Relaxed surfaces of CaSc4O6 (C2/m)

Miller indices refer to the conventional cell with roughly a = 10.4 Å, b = 3.1 Å, c = 15.8 Å, beta = 93.3°. A slab's termination, or an adsorbate's site, needn't be the most stable one. Unless it was free, the lattice is the bulk crystal's, which may come from another functional.

A (001) slab (4 Ca, 24 O and 16 Sc atoms), relaxed in r2SCAN:
44
Lattice="3.1139 0 0 0 10.3332 0 0 0 30.8164" pbc="T T F"
O 0 10.115 7.783
Sc 0 3.745 8.165
Sc 1.557 8.948 8.225
O 1.557 2.404 8.944
O 0 7.603 8.965
Sc 0 1.004 9.478
Sc 1.557 6.109 9.469
O 1.557 9.823 10.139
O 0 4.691 10.174
Sc 1.557 3.408 10.992
Sc 0 8.528 11.051
O 0 1.957 11.333
O 1.557 7.127 11.355
O 1.557 4.252 12.81
O 0 9.445 12.807
Ca 1.557 0.808 12.869
Ca 0 5.924 12.88
O 0 2.016 14.263
O 1.557 7.182 14.262
Sc 1.557 3.412 14.685
Sc 0 8.576 14.686
O 0 4.79 15.403
O 1.557 9.947 15.414
Sc 0 0.992 16.131
Sc 1.557 6.161 16.131
O 1.557 2.388 16.554
O 0 7.555 16.554
Ca 0 3.596 17.947
Ca 1.557 8.813 17.936
O 0 0.151 18.006
O 1.557 5.292 18.01
O 1.557 2.447 19.484
O 0 7.61 19.461
Sc 0 0.996 19.825
Sc 1.557 6.209 19.765
O 1.557 10.046 20.642
O 0 4.914 20.677
Sc 1.557 3.4 21.338
Sc 0 8.628 21.348
O 0 2 21.873
O 1.557 7.134 21.852
Sc 0 5.789 22.591
Sc 1.557 0.659 22.652
O 1.557 4.623 23.033

A (001) slab (2 Ca, 12 O and 8 Sc atoms), relaxed in r2SCAN with the first 8 atoms held:
22
Lattice="3.1139 0 0 -1.5569 5.1666 0 0 0 29.4288" pbc="T T F"
O 1.557 3.197 12.706
Sc 0 1.777 13.044
O 1.557 0.489 13.887
Sc 1.557 4.219 14.539
O 0 2.776 15.119
Sc 1.557 1.45 15.923
O 0 0 16.552
Sc 0 3.717 17.182
O 0 2.927 7.588
Sc 1.557 4.054 8.075
O 1.557 0.335 8.734
Sc 0 1.706 9.342
O 1.557 3.108 9.832
Ca 0 4.391 11.216
O 0 0.904 11.251
O 1.557 2.396 17.982
Sc -0.001 0.958 18.545
O -0.001 4.692 19.218
Sc 1.556 3.396 20.086
O -0.001 1.959 20.443
Ca 1.556 0.645 21.695
O 1.556 4.334 21.751

A (20-5) slab (8 Ca, 48 O and 32 Sc atoms), relaxed in r2SCAN with the first 37 atoms held:
88
Lattice="3.1139 0 0 1.5569 29.6319 0 0 0 25.8605" pbc="T T F"
O 1.557 18.829 10.873
O 3.114 21.544 10.877
O 1.557 15.583 11.195
Sc 3.114 1.875 11.525
Sc 1.557 4.738 11.487
Sc 3.114 14.18 11.584
Sc 3.114 28.741 11.632
Ca 3.114 7.894 11.696
O 1.557 12.63 11.704
Ca 3.114 17.366 11.712
Sc 3.114 11.08 11.824
Sc 1.557 26.152 11.775
Sc 1.557 20.523 11.92
Sc 3.114 23.385 11.882
O 1.557 9.677 12.212
O 3.114 3.717 12.53
O 1.557 6.432 12.534
O 1.557 1.007 12.842
O 1.557 28.047 13.019
O 1.557 22.474 13.143
O 3.114 25.261 13.081
O 3.114 19.883 13.32
O 3.114 14.457 13.627
O 1.557 17.172 13.631
O 3.114 11.212 13.949
Sc 3.114 0.366 14.242
Sc 1.557 9.809 14.338
Sc 3.114 27.136 14.279
Ca 1.557 3.523 14.45
Sc 1.557 24.369 14.386
O 3.114 8.259 14.458
Ca 1.557 12.995 14.466
Sc 3.114 21.781 14.529
Sc 1.557 6.709 14.578
Sc 1.557 19.014 14.637
Sc 3.114 16.152 14.674
O 3.114 5.306 14.966
O 3.114 7.315 7.777
O 1.557 4.514 7.915
O 3.114 1.742 8.026
O 3.114 28.591 8.127
O 1.557 25.783 8.238
O 3.114 23.024 8.252
O 3.114 19.737 8.409
Sc 1.557 6.418 8.587
Sc 3.114 3.62 8.714
Sc 3.114 9.11 8.735
Sc 1.557 0.807 8.788
Ca 1.557 21.646 8.811
Sc 1.557 18.573 8.887
Sc 1.557 27.599 8.884
Ca 1.557 12.252 9.042
O 3.114 16.95 8.955
Sc 3.114 24.731 8.971
Sc 1.557 15.509 9.202
O 3.114 14.058 9.323
O 1.557 8.2 9.812
O 3.114 10.859 9.804
O 3.114 5.38 10.128
O 1.557 2.742 10.233
O 3.114 0.057 10.335
O 3.114 26.95 10.414
O 1.557 24.29 10.657
O 3.114 29.025 15.246
O 3.114 2.109 15.292
O 1.557 26.221 15.506
O 3.114 23.553 15.748
O 1.557 20.878 15.779
O 3.114 18.145 15.859
O 1.557 15.466 15.986
O 1.557 10.029 16.395
O 3.114 12.766 16.415
O 1.557 6.833 16.806
Sc 3.114 5.374 16.975
Ca 3.114 8.587 17.124
O 1.557 3.939 17.206
Sc 3.114 20.045 17.226
Sc 3.114 25.755 17.188
Sc 3.114 2.316 17.276
Sc 1.557 22.863 17.302
Ca 1.557 28.865 17.342
Sc 1.557 11.708 17.443
Sc 3.114 14.585 17.367
Sc 1.557 17.339 17.37
O 1.557 1.142 17.74
O 1.557 24.697 17.92
O 3.114 27.478 17.878
O 3.114 21.853 18.039

A (20-3) slab (6 Ca, 36 O and 24 Sc atoms), relaxed in r2SCAN with the first 35 atoms held:
66
Lattice="3.1139 0 0 1.5569 21.6034 0 0 0 28.7199" pbc="T T F"
O 3.114 17.233 11.7
Ca 3.114 0.933 11.782
O 1.557 2.789 11.827
Sc 1.557 12.436 11.79
O 3.114 7.772 11.976
Sc 3.114 19.431 12.386
O 1.557 14.554 12.471
Sc 3.114 9.678 12.557
O 3.114 21.337 12.966
O 3.114 4.716 13.115
Ca 1.557 6.572 13.16
O 3.114 11.876 13.242
Sc 1.557 16.673 13.152
O 1.557 18.711 13.654
Sc 1.557 3.459 13.849
Sc 3.114 14.026 13.961
O 1.557 9.415 14.073
O 3.114 1.991 14.36
O 3.114 16.169 14.647
Sc 1.557 11.559 14.759
Sc 1.557 0.522 14.871
O 3.114 6.874 15.066
O 1.557 13.709 15.478
Sc 3.114 8.911 15.568
Ca 3.114 19.012 15.56
O 1.557 20.868 15.605
O 1.557 4.248 15.754
O 3.114 11.03 16.249
Sc 1.557 15.907 16.163
Sc 1.557 6.153 16.334
O 1.557 17.812 16.744
O 1.557 1.192 16.893
Ca 3.114 3.048 16.938
Sc 3.114 13.149 16.929
O 1.557 8.351 17.02
O 3.114 14.066 7.694
Sc 3.114 16 8.07
O 1.557 11.303 8.406
Sc 1.557 13.158 8.624
Ca 3.114 10.057 9.254
O 1.557 8.08 9.374
O 1.557 15.544 9.591
Sc 3.114 7.049 10.117
Sc 1.557 17.832 10.131
O 3.114 13.049 10.399
O 1.557 5.496 10.638
Sc 3.114 15.132 10.962
O 1.557 19.634 11.035
Sc 3.114 4.125 11.169
O 1.557 10.393 11.338
O 3.114 15.197 17.385
Sc 1.557 21.462 17.551
O 3.114 5.949 17.669
Sc 1.557 10.485 17.731
O 3.114 20.09 18.081
O 1.557 12.522 18.332
Sc 1.557 18.539 18.603
Sc 3.114 7.682 18.701
O 3.114 9.951 19.045
O 3.114 17.512 19.348
Ca 1.557 15.536 19.466
O 1.557 7.737 19.909
Sc 3.114 12.435 20.094
O 3.114 14.289 20.314
Sc 1.557 9.56 20.844
O 1.557 11.522 20.99

A (111) slab (8 Ca, 48 O and 32 Sc atoms), relaxed in r2SCAN:
88
Lattice="5.3961 0 0 0.1681 16.1176 0 0 0 27.4902" pbc="T T F"
O 1.087 14.069 7.783
Sc 1.995 15.79 8.19
O 3.731 12.447 8.268
O 2.571 7.159 8.404
O 1.126 10.798 8.44
Sc 1.618 8.885 8.642
Sc 4.663 14.129 8.591
Sc 1.9 12.549 8.932
O 2.614 1.5 9.021
Ca 1.075 5.622 9.087
O 0.127 0.041 9.525
Sc 3.633 3.461 9.497
O 5.413 8.124 9.509
Ca 4.46 10.71 9.487
O 2.88 14.716 9.901
Sc 0.904 2.039 10.016
O 4.438 5.246 9.977
Sc 3.634 7.158 10.109
O 2.666 9.055 10.354
O 0.175 13.257 10.436
Sc 3.663 0.476 10.503
O 1.884 3.674 10.76
O 2.737 11.921 10.93
Sc 1.132 15.128 11.146
O 4.467 2.382 11.228
O 1.892 6.521 11.255
Sc 0.877 8.396 11.468
O 0.113 10.318 11.474
Sc 3.74 13.61 11.592
O 1.87 0.954 11.778
Ca 0.26 4.912 12.044
Sc 0.988 12.011 12.053
O 4.558 7.471 12.29
O 4.654 15.536 12.257
Ca 3.451 10.036 12.448
Sc 2.794 2.953 12.499
O 1.931 13.967 12.79
Sc 5.405 1.328 12.977
O 3.648 4.665 13.087
Sc 2.823 6.544 13.138
O 1.823 8.431 13.323
O 4.679 12.594 13.313
Sc 2.847 15.926 13.489
O 0.988 3.06 13.644
O 1.881 11.281 13.847
Sc 0.19 14.533 14.001
O 3.586 1.747 14.177
O 1.046 5.909 14.168
Sc 5.442 7.797 14.352
O 4.617 9.676 14.403
Sc 2.86 13.013 14.513
O 0.938 0.374 14.7
Ca 4.814 4.305 15.042
Sc 5.471 11.388 14.991
O 3.707 6.87 15.2
O 3.779 14.922 15.233
Sc 1.881 2.33 15.437
Ca 2.609 9.428 15.446
O 0.999 13.387 15.712
Sc 4.525 0.731 15.898
O 2.756 4.023 16.016
Sc 1.992 5.945 16.022
O 0.977 7.82 16.236
O 3.798 11.959 16.262
Sc 1.905 15.331 16.344
O 0.132 2.42 16.561
O 0.985 10.667 16.73
Sc 4.602 13.865 16.987
O 2.694 1.084 17.054
O 0.203 5.286 17.137
Sc 4.631 7.182 17.382
O 3.827 9.095 17.513
Sc 1.965 12.302 17.474
O 5.553 15.743 17.589
Ca 3.805 3.631 18.003
O 2.852 6.217 17.981
Sc 4.632 10.88 17.994
O 2.742 14.299 17.965
Ca 1.794 8.719 18.403
O 0.255 12.841 18.469
Sc 0.969 1.792 18.559
Sc 1.251 5.456 18.849
Sc 3.602 0.212 18.899
O 1.743 3.543 19.05
O 0.298 7.182 19.086
O 4.534 1.894 19.223
Sc 1.042 14.668 19.3
O 1.782 0.272 19.707
